Relaxed crystal structures

In2HfF6 (P-3m1), relaxed in HSE06+D3:
{"group": "P-3m1", "cell": {"a": 5.828, "c": 6.449}, "sites": [["In", "2d", "1/3", "2/3", 0.4194], ["Hf", "1a", 0, 0, 0], ["F", "6i", 0.1608, 0.8392, 0.1812]]}

Al2HfF6 (P-3m1), relaxed in HSE06+D3:
{"group": "P-3m1", "cell": {"a": 5.335, "c": 6.238}, "sites": [["Al", "2d", "1/3", "2/3", 0.3964], ["Hf", "1a", 0, 0, 0], ["F", "6i", 0.1749, 0.8251, 0.1876]]}

Ga2ZrF6 (P-3m1), relaxed in HSE06+D3:
{"group": "P-3m1", "cell": {"a": 5.652, "c": 6.26}, "sites": [["Ga", "2d", "1/3", "2/3", 0.4097], ["Zr", "1a", 0, 0, 0], ["F", "6i", 0.1662, 0.8338, 0.1874]]}

In2ZrF6 (P-3m1), relaxed in HSE06+D3:
{"group": "P-3m1", "cell": {"a": 5.832, "c": 6.423}, "sites": [["In", "2d", "1/3", "2/3", 0.422], ["Zr", "1a", 0, 0, 0], ["F", "6i", 0.1611, 0.8389, 0.1826]]}

In2TiF6 (P-3m1), relaxed in HSE06+D3:
{"group": "P-3m1", "cell": {"a": 5.685, "c": 6.186}, "sites": [["In", "2d", "1/3", "2/3", 0.4203], ["Ti", "1a", 0, 0, 0], ["F", "6i", 0.1543, 0.8457, 0.1747]]}

In2TiF6 (P-3m1), relaxed in HSE06+D3:
{"group": "P-3m1", "cell": {"a": 6.159, "c": 4.88}, "sites": [["In", "2d", "1/3", "2/3", 0.302], ["Ti", "1a", 0, 0, 0], ["F", "6i", 0.1454, 0.8546, 0.786]]}
